Relaxed structures from a DFT study of F on Se's site at the intrinsic stacking fault on (111) in ZnSe (F-43m)

They can include metastable forms and reference structures, such as a clean host or a free molecule. Learned potentials proposed many of the starting structures, and made any amorphous part.

A guest at one site (FSe95Zn96, charge +1), relaxed in r2SCAN:
192
Lattice="12.0207 -6.9402 0 0 13.8803 0 0 0 26.1967" pbc="T T T"
Zn 10.009 -3.449 0.015
Zn 6.036 3.485 -0.001
Zn 2.018 10.393 0.015
Zn 11.544 6.665 0.178
Se 9.984 -3.472 2.449
Se 3.937 0.026 2.357
Se 7.981 -0.004 2.437
Se 12.001 -0.031 2.434
Se 1.991 3.397 2.357
Se 5.997 3.463 2.443
Se 10.001 3.452 2.444
Se 3.987 6.915 2.437
Se 7.99 6.936 2.444
Se 1.985 10.383 2.449
Se 5.973 10.409 2.434
Se 11.997 6.927 2.487
Zn 5.957 -1.147 3.223
Zn 1.985 5.733 3.223
Zn 11.988 -4.605 3.262
Zn 9.985 -1.156 3.273
Zn 3.995 2.307 3.268
Zn 7.993 2.303 3.276
Zn 11.999 2.282 3.27
Zn 5.991 5.771 3.276
Zn 9.965 5.754 3.303
Zn 3.991 9.225 3.273
Zn 7.975 9.251 3.27
Zn 2.006 12.685 3.262
Se 12.006 -4.635 5.702
Se 5.975 -1.156 5.678
Se 9.995 -1.163 5.715
Se 3.99 2.304 5.705
Se 7.998 2.304 5.719
Se 12.006 2.296 5.713
Se 1.986 5.753 5.678
Se 5.994 5.775 5.719
Se 9.997 5.772 5.732
Se 3.99 9.238 5.715
Se 7.991 9.25 5.713
Se 1.989 12.716 5.702
Zn 7.981 -2.311 6.523
Zn 12.002 -2.32 6.533
Zn 1.989 1.149 6.533
Zn 5.993 1.145 6.534
Zn 10.001 1.148 6.545
Zn 3.988 4.618 6.534
Zn 12.01 4.61 6.534
Zn 1.989 8.067 6.523
Zn 5.994 8.087 6.545
Zn 9.997 8.097 6.534
Zn 3.991 11.555 6.533
Zn 7.99 4.614 6.551
Se 7.997 -2.315 8.974
Se 12.01 -2.319 8.98
Se 5.997 1.149 8.982
Se 1.992 1.151 8.98
Se 10.007 1.151 8.991
Se 3.994 4.62 8.982
Se 8.002 4.62 8.995
Se 12.013 4.62 8.982
Se 1.993 8.083 8.974
Se 6 8.091 8.991
Se 10.007 8.094 8.982
Se 3.996 11.561 8.98
Zn 10.002 -3.471 9.804
Zn 3.995 -0.007 9.81
Zn 8.001 -0.006 9.812
Zn 12.013 -0.007 9.812
Zn 1.991 3.464 9.81
Zn 5.997 3.462 9.812
Zn 10.01 3.465 9.814
Zn 3.995 6.933 9.812
Zn 8.005 6.937 9.814
Zn 12.011 6.935 9.809
Zn 1.995 10.398 9.804
Zn 6 10.407 9.812
Se 6.008 -3.469 12.27
Se 10.014 -3.471 12.264
Se 4.002 -0.002 12.268
Se 8.009 -0.004 12.27
Se 1.999 3.467 12.268
Se 6.004 3.467 12.27
Se 10.016 3.47 12.271
Se -0.001 6.938 12.27
Se 4.001 6.938 12.27
Se 8.013 6.94 12.271
Se 12.018 6.939 12.267
Se 2.001 10.408 12.264
Zn 10.017 -5.782 13.093
Zn 8.014 -2.317 13.097
Zn 12.017 -2.316 13.093
Zn 2 1.155 13.093
Zn 6.005 1.154 13.095
Zn 10.014 1.154 13.088
Zn 4.001 4.624 13.095
Zn 8.009 4.624 13.09
Zn 2.001 8.099 13.097
Zn 6.007 8.096 13.088
Zn 0.001 11.567 13.093
Zn 4.002 11.565 13.093
Se 10.021 1.158 15.549
Se 6.013 8.1 15.549
Se 10.026 -5.781 15.557
Se 4.012 -2.31 15.557
Se 8.028 -2.317 15.561
Se 2.008 1.16 15.558
Se 6.012 1.156 15.558
Se 0.005 4.63 15.557
Se 4.007 4.629 15.558
Se 8.014 4.627 15.552
Se 2.007 8.112 15.561
Se 0.006 11.574 15.557
Zn 6.018 -3.468 16.364
Zn 10.033 -3.473 16.386
Zn 0.008 0.005 16.376
Zn 4.009 0.002 16.374
Zn 8.02 -0.001 16.364
Zn 2.005 3.472 16.374
Zn 6.011 3.471 16.369
Zn 10.021 3.473 16.357
Zn 0.005 6.947 16.364
Zn 4.009 6.946 16.364
Zn 8.018 6.943 16.357
Zn 2.009 10.426 16.386
Se 6.025 -3.466 18.824
Se 0.013 0.008 18.845
Se 4.017 0.006 18.84
Se 8.028 0.001 18.824
Se 2.013 3.476 18.84
Se 6.016 3.474 18.832
Se 10.028 3.475 18.816
Se 8.023 6.948 18.816
Se 0.011 6.952 18.824
Se 4.015 6.953 18.824
Se 10.052 -3.477 18.854
Se 2.014 10.444 18.854
Zn 8.029 -4.622 19.631
Zn 6.027 -1.154 19.632
Zn 10.034 -1.153 19.633
Zn 4.013 2.317 19.639
Zn 8.027 2.317 19.623
Zn 2.013 5.797 19.632
Zn 6.02 5.794 19.623
Zn 10.021 5.786 19.618
Zn 0.012 9.265 19.631
Zn 4.018 9.267 19.633
Zn 2.015 -1.122 19.685
Zn 0.036 2.307 19.685
Se 8.035 -4.62 22.095
Se 6.025 -1.154 22.094
Se 10.036 -1.154 22.096
Se 4.05 2.338 22.118
Se 8.044 2.322 22.086
Se 2.013 5.796 22.094
Se 6.032 5.806 22.086
Se 10.017 5.784 22.083
Se 0.016 9.269 22.095
Se 4.018 9.269 22.096
Se 2.017 -1.095 22.183
Se 0.059 2.295 22.183
Zn 4.024 -2.309 22.908
Zn 8.03 -2.307 22.904
Zn 6.056 1.159 22.887
Zn 10.038 1.16 22.906
Zn 0.012 4.639 22.908
Zn 8.015 4.628 22.908
Zn 12.016 4.644 22.882
Zn 4.032 4.666 22.887
Zn 2.017 8.109 22.904
Zn 6.024 8.114 22.906
Zn 10.029 8.085 22.882
Zn 2.101 1.214 22.996
F 2.445 1.412 25.203
Se 6.011 1.187 25.341
Se 4.033 4.613 25.341
Se 8.003 -2.32 25.362
Se 3.951 -2.229 25.362
Se 10.02 1.106 25.364
Se 0.045 4.537 25.362
Se 8.027 4.635 25.366
Se 12.012 4.576 25.354
Se 1.992 8.092 25.363
Se 5.968 8.125 25.364
Se 9.969 8.115 25.354
Zn 3.976 0.116 26.104
Zn 2.089 3.386 26.104
Zn 5.97 -3.428 26.186
Zn 7.994 -0.015 26.19
Zn 9.991 3.406 26.194
Zn 0.016 6.885 26.186
Zn 3.984 6.931 26.19
Zn 7.945 6.95 26.194

A guest at one site (FSe95Zn96, charge +1), relaxed in r2SCAN:
192
Lattice="12.0207 -6.9402 0 0 13.8803 0 0 0 26.1967" pbc="T T T"
Zn 10.013 -3.443 0.008
Zn 6.016 3.497 0.008
Zn 2.004 10.374 0.032
Zn 4.423 -0.233 0.15
Zn 11.606 6.707 0.15
Se 2.004 3.395 2.307
Se 10.008 -3.479 2.444
Se 8.009 -0.012 2.439
Se 6.02 3.461 2.444
Se 10.022 3.452 2.442
Se 0.001 6.908 2.432
Se 4.007 6.908 2.432
Se 8.019 6.928 2.439
Se 6.006 10.392 2.442
Se 3.997 -0.012 2.475
Se 2.004 10.367 2.459
Se 0.01 13.869 2.475
Zn 2.004 5.715 3.208
Zn 6.03 -1.186 3.296
Zn 10.014 -1.166 3.272
Zn 0.003 2.338 3.254
Zn 4.004 2.338 3.254
Zn 8.018 2.298 3.275
Zn 12.01 2.272 3.276
Zn 6.015 5.774 3.272
Zn 9.998 5.755 3.296
Zn 4.018 9.213 3.276
Zn 8.01 9.238 3.275
Zn 2.004 12.656 3.279
Se 6.009 -1.17 5.727
Se 10.016 -1.167 5.715
Se 0.004 2.305 5.695
Se 4.003 2.305 5.695
Se 8.014 2.303 5.717
Se 2.004 5.749 5.667
Se 6.012 5.773 5.715
Se 10.019 5.771 5.727
Se -0.001 9.233 5.716
Se 4.008 9.233 5.716
Se 8.013 9.243 5.717
Se 2.004 12.711 5.715
Zn 8.019 -2.325 6.545
Zn 10.015 1.144 6.546
Zn 2.004 1.151 6.532
Zn 6.007 1.152 6.534
Zn 0.004 4.618 6.531
Zn 4.004 4.618 6.531
Zn 8.009 4.615 6.545
Zn 2.004 8.061 6.519
Zn 6.013 8.084 6.546
Zn 10.021 8.092 6.534
Zn 0.002 11.546 6.542
Zn 4.005 11.546 6.542
Se 10.021 -5.786 8.981
Se 8.014 -2.317 8.989
Se 2.003 1.153 8.978
Se 6.007 1.154 8.981
Se 10.017 1.152 8.99
Se 0.002 4.622 8.977
Se 4.005 4.623 8.977
Se 8.014 4.623 8.989
Se 2.003 8.084 8.97
Se 6.011 8.092 8.99
Se 0.001 11.56 8.986
Se 4.005 11.56 8.986
Zn 10.02 -3.472 9.81
Zn 4.005 -0.004 9.809
Zn 8.01 -0.002 9.811
Zn 2.004 3.467 9.808
Zn 6.007 3.468 9.81
Zn 10.017 3.466 9.814
Zn 0.002 6.935 9.81
Zn 4.005 6.935 9.81
Zn 8.018 6.939 9.811
Zn 2.004 10.397 9.806
Zn 6.01 10.407 9.814
Zn 0.002 13.876 9.809
Se 6.009 -3.465 12.269
Se 10.019 -3.466 12.266
Se 0.002 0.003 12.265
Se 4.005 0.003 12.265
Se 8.011 0.005 12.267
Se 2.003 3.473 12.264
Se 6.008 3.474 12.266
Se 10.018 3.476 12.269
Se 0.003 6.945 12.267
Se 4.004 6.945 12.267
Se 8.016 6.945 12.267
Se 2.003 10.413 12.264
Zn 10.021 -5.778 13.091
Zn 4.004 -2.309 13.092
Zn 8.015 -2.309 13.089
Zn 2.003 1.161 13.091
Zn 6.007 1.162 13.091
Zn 10.017 1.161 13.086
Zn 0.001 4.632 13.09
Zn 4.005 4.632 13.09
Zn 8.012 4.631 13.089
Zn 2.003 8.105 13.097
Zn 6.01 8.101 13.086
Zn 0.003 11.572 13.092
Se 8.017 -2.304 15.549
Se 10.017 1.168 15.546
Se 8.01 4.636 15.549
Se 6.011 8.108 15.546
Se 10.023 -5.772 15.552
Se 4.006 -2.299 15.554
Se 2.004 1.17 15.553
Se 6.005 1.168 15.552
Se 0.002 4.641 15.551
Se 4.005 4.641 15.551
Se 2.004 8.123 15.56
Se 0.001 11.581 15.554
Zn 6.012 -3.459 16.358
Zn 10.022 -3.459 16.365
Zn 0.004 0.012 16.371
Zn 4.003 0.012 16.371
Zn 8.013 0.012 16.355
Zn 2.004 3.483 16.365
Zn 6.006 3.482 16.365
Zn 10.016 3.482 16.358
Zn 0.002 6.957 16.361
Zn 4.005 6.957 16.361
Zn 8.015 6.952 16.355
Zn 2.004 10.437 16.387
Se 6.011 -3.454 18.817
Se 10.025 -3.453 18.826
Se 0.003 0.019 18.836
Se 4.004 0.019 18.836
Se 8.013 0.019 18.813
Se 2.004 3.49 18.827
Se 6.003 3.487 18.826
Se 10.017 3.486 18.817
Se 0.002 6.965 18.82
Se 4.005 6.966 18.82
Se 8.015 6.96 18.813
Se 2.004 10.464 18.855
Zn 8.016 -4.608 19.621
Zn 6.014 -1.141 19.618
Zn 10.017 -1.134 19.616
Zn 0.008 2.331 19.64
Zn 3.999 2.331 19.64
Zn 8.012 2.332 19.621
Zn 2.004 5.807 19.627
Zn 6.011 5.806 19.616
Zn 10.014 5.799 19.618
Zn 0.003 9.278 19.628
Zn 4.004 9.278 19.628
Zn 2.004 -1.101 19.699
Se 8.015 -4.607 22.086
Se 12.014 -4.595 22.113
Se 6.017 -1.147 22.084
Se 10.007 -1.123 22.077
Se 4.015 2.345 22.113
Se 8.014 2.333 22.086
Se 2.004 5.805 22.089
Se 6.021 5.817 22.077
Se 10.011 5.793 22.084
Se 0.006 9.286 22.092
Se 4.002 9.286 22.092
Se 2.004 -1.04 22.195
Zn 10.013 -5.779 22.866
Zn 4.004 -2.277 22.874
Zn 8.024 -2.298 22.899
Zn 12.002 -2.272 22.883
Zn 6.016 1.162 22.866
Zn 10.02 1.185 22.893
Zn 8.005 4.642 22.899
Zn 4.027 4.669 22.882
Zn 2.004 8.116 22.896
Zn 6.008 8.125 22.893
Zn 0.003 11.603 22.874
Zn 2.004 1.304 23.013
F 2.004 1.68 24.996
Se 9.987 -5.758 25.342
Se 12.012 -2.333 25.337
Se 6.041 1.182 25.342
Se 4.016 4.608 25.337
Se 8.005 -2.318 25.36
Se 10.034 1.139 25.353
Se 8.023 4.622 25.36
Se 2.004 8.09 25.357
Se 5.994 8.079 25.353
Se 0.011 11.532 25.351
Se 3.997 11.532 25.351
Zn 2.004 3.411 26.02
Zn 8.046 -0.008 26.187
Zn 10.003 3.432 26.191
Zn 0.015 6.917 26.184
Zn 3.993 6.917 26.185
Zn 7.982 6.932 26.187
Zn 6.025 10.372 26.191

A guest at one site (FSe95Zn96, charge +1), relaxed in r2SCAN:
192
Lattice="12.0207 -6.9402 0 0 13.8803 0 0 0 26.1967" pbc="T T T"
Zn 9.983 -3.45 -0.002
Zn 0.043 0.164 0.02
Zn 1.884 3.351 0.02
Zn 5.995 3.504 0.012
Zn 1.967 10.408 0.012
Zn 4.424 -0.24 0.168
Se 10.017 -3.469 2.446
Se 0.022 0.022 2.449
Se 8.017 0.004 2.441
Se 1.995 3.441 2.449
Se 6.023 3.475 2.448
Se 10.033 3.48 2.438
Se 0.001 6.933 2.442
Se 4.007 6.923 2.438
Se 8.021 6.944 2.442
Se 2.006 10.398 2.448
Se 6.009 10.406 2.441
Se 4.001 0.004 2.486
Zn 8.018 -4.626 3.273
Zn 12.011 -4.62 3.306
Zn 6.035 -1.17 3.295
Zn 10.019 -1.16 3.273
Zn 4.022 2.347 3.281
Zn 8.032 2.318 3.267
Zn 12.019 2.303 3.273
Zn 2.002 5.772 3.26
Zn 6.019 5.791 3.273
Zn 10.027 5.792 3.26
Zn 4.013 9.236 3.267
Zn 1.982 12.695 3.281
Se 8.014 -4.628 5.718
Se 12.017 -4.624 5.739
Se 2.007 -1.158 5.72
Se 6.016 -1.159 5.728
Se 10.019 -1.155 5.718
Se 4.01 2.311 5.72
Se 8.02 2.316 5.712
Se 2.005 5.776 5.708
Se 6.014 5.783 5.717
Se 10.025 5.787 5.708
Se 4.008 9.248 5.712
Se 0.002 9.251 5.717
Zn 8.023 -2.318 6.545
Zn 2.004 1.157 6.542
Zn 6.019 1.16 6.538
Zn 10.02 1.157 6.54
Zn 0.001 4.633 6.545
Zn 4.009 4.629 6.539
Zn 8.021 4.63 6.533
Zn 2.005 8.09 6.533
Zn 6.012 8.096 6.54
Zn 10.013 8.093 6.545
Zn 0 11.565 6.538
Zn 4.009 11.558 6.538
Se 10.016 -5.784 8.991
Se 4.008 -2.315 8.985
Se 8.016 -2.314 8.991
Se 2.005 1.156 8.989
Se 6.012 1.157 8.985
Se 10.018 1.158 8.987
Se 0.001 4.629 8.991
Se 4.008 4.627 8.986
Se 8.016 4.628 8.982
Se 2.004 8.095 8.982
Se 6.01 8.096 8.987
Se 0.001 11.567 8.986
Zn 6.011 -3.471 9.81
Zn 10.019 -3.47 9.813
Zn 0 0 9.81
Zn 4.009 -0.001 9.808
Zn 8.016 0.001 9.81
Zn 2.005 3.471 9.81
Zn 6.013 3.472 9.807
Zn 10.018 3.471 9.809
Zn 0.001 6.942 9.811
Zn 4.006 6.94 9.809
Zn 8.013 6.939 9.811
Zn 2.004 10.408 9.807
Se 6.009 -3.469 12.267
Se 10.017 -3.469 12.27
Se -0.001 0.001 12.268
Se 4.006 0.001 12.266
Se 8.013 0.002 12.267
Se 2.002 3.471 12.268
Se 6.01 3.472 12.265
Se 10.016 3.472 12.266
Se -0.001 6.942 12.268
Se 4.005 6.941 12.266
Se 8.013 6.941 12.268
Se 2.002 10.411 12.265
Zn 10.016 -5.783 13.089
Zn 4.005 -2.312 13.085
Zn 8.012 -2.312 13.085
Zn 2.002 1.158 13.086
Zn 6.009 1.159 13.085
Zn 10.017 1.159 13.086
Zn -0.001 4.629 13.089
Zn 4.006 4.628 13.086
Zn 8.013 4.628 13.087
Zn 2.002 8.098 13.087
Zn 6.009 8.097 13.086
Zn -0.001 11.568 13.086
Se 4.004 -2.311 15.548
Se 8.009 -2.31 15.546
Se 2 1.16 15.549
Se 6.007 1.159 15.548
Se 10.016 1.16 15.547
Se 4.004 4.629 15.549
Se 8.013 4.63 15.549
Se 12.018 4.629 15.55
Se 2.001 8.097 15.549
Se 6.008 8.097 15.547
Se 10.013 -5.782 15.552
Se 12.018 -2.309 15.552
Zn 12.017 -6.938 16.358
Zn 10.012 -3.466 16.354
Zn 4.004 0.003 16.353
Zn 8.013 0.004 16.354
Zn 12.018 0.005 16.363
Zn 2 3.473 16.358
Zn 6.009 3.473 16.353
Zn 10.015 3.472 16.359
Zn 4.005 6.943 16.359
Zn 8.009 6.942 16.363
Zn 2.001 10.411 16.353
Zn 6.007 10.41 16.354
Se 12.015 -6.936 18.824
Se 10 -3.46 18.816
Se 4.002 0.003 18.819
Se 8.013 0.006 18.815
Se 12.016 0.008 18.825
Se 1.998 3.474 18.824
Se 6.015 3.478 18.816
Se 10.014 3.473 18.82
Se 4.003 6.943 18.82
Se 8.005 6.941 18.825
Se 2 10.403 18.816
Se 6.005 10.409 18.815
Zn 11.998 -4.613 19.602
Zn 6.013 -1.157 19.605
Zn 10.014 -1.147 19.632
Zn 4.017 2.325 19.6
Zn 8.014 2.315 19.63
Zn 12.013 2.321 19.638
Zn 1.999 5.792 19.626
Zn 6.001 5.787 19.638
Zn 10.008 5.784 19.626
Zn 4.006 9.254 19.63
Zn 8.005 9.253 19.632
Zn 1.999 12.71 19.6
Se 11.974 -4.599 22.09
Se 6.028 -1.166 22.071
Se 10.013 -1.146 22.094
Se 4.033 2.332 22.091
Se 8.01 2.316 22.093
Se 12.016 2.333 22.102
Se 1.998 5.8 22.089
Se 5.992 5.778 22.102
Se 10 5.781 22.089
Se 4.003 9.256 22.092
Se 8.003 9.253 22.094
Se 2.001 12.693 22.091
Zn 1.988 1.166 22.414
Zn 4.046 -2.314 22.881
Zn 8.027 -2.321 22.917
Zn 6.031 1.124 22.881
Zn 10.018 1.166 22.915
Zn 7.996 4.628 22.916
Zn 11.984 4.634 22.936
Zn 0.001 4.669 22.916
Zn 3.982 4.656 22.936
Zn 1.994 8.113 22.916
Zn 6.003 8.093 22.915
Zn 9.982 8.075 22.916
Se 6.034 1.183 25.346
Se 3.996 11.533 25.346
Se 10.018 -5.756 25.362
Se 7.988 -2.298 25.369
Se 11.998 -2.327 25.362
Se 10.047 1.197 25.37
Se 3.919 4.522 25.382
Se 8.011 4.627 25.368
Se 2.003 8.1 25.368
Se 5.991 8.051 25.369
Se 0.047 11.696 25.382
F 1.537 1.427 25.729
Zn 8.063 0.021 26.191
Zn 10.057 3.532 26.189
Zn 0.008 6.934 26.194
Zn 3.974 6.876 26.189
Zn 8.024 6.937 26.194
Zn 6.017 10.358 26.191
